Relaxed structures from a DFT study of the Al adatom on Al-terminated CsCl-type RuAl(111)

They can include metastable forms and reference structures, such as a clean host or a free molecule. Learned potentials proposed many of the starting structures, and made any amorphous part.

The clean face (6 Al and 5 Ru atoms), relaxed in r2SCAN with the first 5 atoms held:
11
Lattice="4.2186 0 0 2.1093 3.6535 0 0 0 24" pbc="T T F"
Al 0 0 6.5
Ru 2.109 1.218 7.361
Al 4.219 2.436 8.222
Ru 0 0 9.083
Al 2.109 1.218 9.944
Ru 4.219 2.436 10.802
Al 0 0 11.668
Ru 2.109 1.218 12.504
Al 4.219 2.436 13.36
Ru 0 0 14.287
Al 2.109 1.218 14.951

A slab (54 Al and 45 Ru atoms), relaxed in r2SCAN with the first 45 atoms held:
99
Lattice="12.6559 0 0 6.328 10.9604 0 0 0 24" pbc="T T F"
Al 0 0 6.5
Al 4.219 0 6.5
Al 8.437 0 6.5
Al 2.109 3.654 6.5
Al 6.328 3.654 6.5
Al 10.547 3.654 6.5
Al 4.219 7.307 6.5
Al 8.437 7.307 6.5
Al 12.656 7.307 6.5
Ru 2.109 1.218 7.361
Ru 6.328 1.218 7.361
Ru 10.547 1.218 7.361
Ru 4.219 4.871 7.361
Ru 8.437 4.871 7.361
Ru 12.656 4.871 7.361
Ru 6.328 8.525 7.361
Ru 10.547 8.525 7.361
Ru 14.765 8.525 7.361
Al 4.219 2.436 8.222
Al 8.437 2.436 8.222
Al 12.656 2.436 8.222
Al 6.328 6.089 8.222
Al 10.547 6.089 8.222
Al 14.765 6.089 8.222
Al 8.437 9.742 8.222
Al 12.656 9.742 8.222
Al 16.875 9.742 8.222
Ru 0 0 9.083
Ru 4.219 0 9.083
Ru 8.437 0 9.083
Ru 2.109 3.654 9.083
Ru 6.328 3.654 9.083
Ru 10.547 3.654 9.083
Ru 4.219 7.307 9.083
Ru 8.437 7.307 9.083
Ru 12.656 7.307 9.083
Al 2.109 1.218 9.944
Al 6.328 1.218 9.944
Al 10.547 1.218 9.944
Al 4.219 4.871 9.944
Al 8.437 4.871 9.944
Al 12.656 4.871 9.944
Al 6.328 8.525 9.944
Al 10.547 8.525 9.944
Al 14.765 8.525 9.944
Ru 4.219 2.436 10.799
Ru 8.437 2.436 10.799
Ru 12.656 2.436 10.799
Ru 6.328 6.089 10.799
Ru 10.547 6.089 10.799
Ru 14.765 6.089 10.799
Ru 8.437 9.742 10.799
Ru 12.656 9.742 10.799
Ru 16.875 9.742 10.799
Al 0 0 11.667
Al 4.219 0 11.667
Al 8.437 0 11.667
Al 2.109 3.654 11.667
Al 6.328 3.654 11.667
Al 10.547 3.654 11.667
Al 4.219 7.307 11.667
Al 8.437 7.307 11.667
Al 12.656 7.307 11.667
Ru 2.109 1.218 12.5
Ru 6.328 1.218 12.5
Ru 10.547 1.218 12.5
Ru 4.219 4.871 12.5
Ru 8.437 4.871 12.5
Ru 12.656 4.871 12.5
Ru 6.328 8.525 12.5
Ru 10.547 8.525 12.5
Ru 14.765 8.525 12.5
Al 4.219 2.436 13.353
Al 8.437 2.436 13.353
Al 12.656 2.436 13.353
Al 6.328 6.089 13.353
Al 10.547 6.089 13.353
Al 14.765 6.089 13.353
Al 8.437 9.742 13.353
Al 12.656 9.742 13.353
Al 16.875 9.742 13.353
Ru 0 0 14.286
Ru 4.219 0 14.286
Ru 8.437 0 14.286
Ru 2.109 3.654 14.286
Ru 6.328 3.654 14.286
Ru 10.547 3.654 14.286
Ru 4.219 7.307 14.286
Ru 8.437 7.307 14.286
Ru 12.656 7.307 14.286
Al 2.109 1.218 14.948
Al 6.328 1.218 14.948
Al 10.547 1.218 14.948
Al 4.219 4.871 14.948
Al 8.437 4.871 14.948
Al 12.656 4.871 14.948
Al 6.328 8.525 14.948
Al 10.547 8.525 14.948
Al 14.765 8.525 14.948

A slab (55 Al and 45 Ru atoms), relaxed in r2SCAN with the first 45 atoms held:
100
Lattice="12.6559 0 0 6.328 10.9604 0 0 0 24" pbc="T T F"
Al 0 0 6.5
Al 4.219 0 6.5
Al 8.437 0 6.5
Al 2.109 3.654 6.5
Al 6.328 3.654 6.5
Al 10.547 3.654 6.5
Al 4.219 7.307 6.5
Al 8.437 7.307 6.5
Al 12.656 7.307 6.5
Ru 2.109 1.218 7.361
Ru 6.328 1.218 7.361
Ru 10.547 1.218 7.361
Ru 4.219 4.871 7.361
Ru 8.437 4.871 7.361
Ru 12.656 4.871 7.361
Ru 6.328 8.525 7.361
Ru 10.547 8.525 7.361
Ru 14.765 8.525 7.361
Al 4.219 2.436 8.222
Al 8.437 2.436 8.222
Al 12.656 2.436 8.222
Al 6.328 6.089 8.222
Al 10.547 6.089 8.222
Al 14.765 6.089 8.222
Al 8.437 9.742 8.222
Al 12.656 9.742 8.222
Al 16.875 9.742 8.222
Ru 0 0 9.083
Ru 4.219 0 9.083
Ru 8.437 0 9.083
Ru 2.109 3.654 9.083
Ru 6.328 3.654 9.083
Ru 10.547 3.654 9.083
Ru 4.219 7.307 9.083
Ru 8.437 7.307 9.083
Ru 12.656 7.307 9.083
Al 2.109 1.218 9.944
Al 6.328 1.218 9.944
Al 10.547 1.218 9.944
Al 4.219 4.871 9.944
Al 8.437 4.871 9.944
Al 12.656 4.871 9.944
Al 6.328 8.525 9.944
Al 10.547 8.525 9.944
Al 14.765 8.525 9.944
Ru 4.219 2.436 10.732
Ru 8.438 2.438 10.798
Ru 12.655 2.438 10.799
Ru 6.33 6.088 10.798
Ru 10.547 6.089 10.794
Ru 14.763 6.088 10.798
Ru 8.439 9.741 10.798
Ru 12.654 9.741 10.798
Ru 16.875 9.743 10.79
Al -0.001 -0.001 11.66
Al 4.218 0.008 11.676
Al 8.439 0 11.66
Al 2.116 3.65 11.676
Al 6.322 3.65 11.676
Al 10.546 3.661 11.67
Al 4.218 7.308 11.66
Al 8.444 7.304 11.67
Al 12.65 7.303 11.67
Ru 2.094 1.21 12.518
Ru 6.343 1.209 12.518
Ru 10.547 1.237 12.5
Ru 4.219 4.889 12.518
Ru 8.42 4.862 12.507
Ru 12.673 4.861 12.507
Ru 6.345 8.515 12.5
Ru 10.547 8.545 12.507
Ru 14.748 8.516 12.5
Al 4.219 2.436 13.155
Al 10.547 6.089 13.325
Al 16.875 9.743 13.311
Al 8.427 2.442 13.379
Al 12.667 2.442 13.381
Al 6.328 6.077 13.381
Al 14.765 6.077 13.379
Al 8.448 9.748 13.379
Al 12.645 9.749 13.381
Ru 4.217 0.095 14.341
Ru 2.193 3.608 14.342
Ru 6.247 3.604 14.341
Ru 10.545 3.7 14.285
Ru 8.479 7.285 14.285
Ru 12.616 7.282 14.285
Ru 16.872 7.349 14.259
Ru 14.803 10.942 14.259
Ru 18.949 10.937 14.259
Al 2.02 1.17 15.019
Al 6.413 1.164 15.019
Al 10.551 1.277 14.958
Al 8.342 4.821 14.965
Al 12.747 4.814 14.965
Al 4.223 4.972 15.019
Al 6.378 8.491 14.958
Al 14.712 8.499 14.958
Al 10.55 8.632 14.965
Al 4.219 2.436 15.731
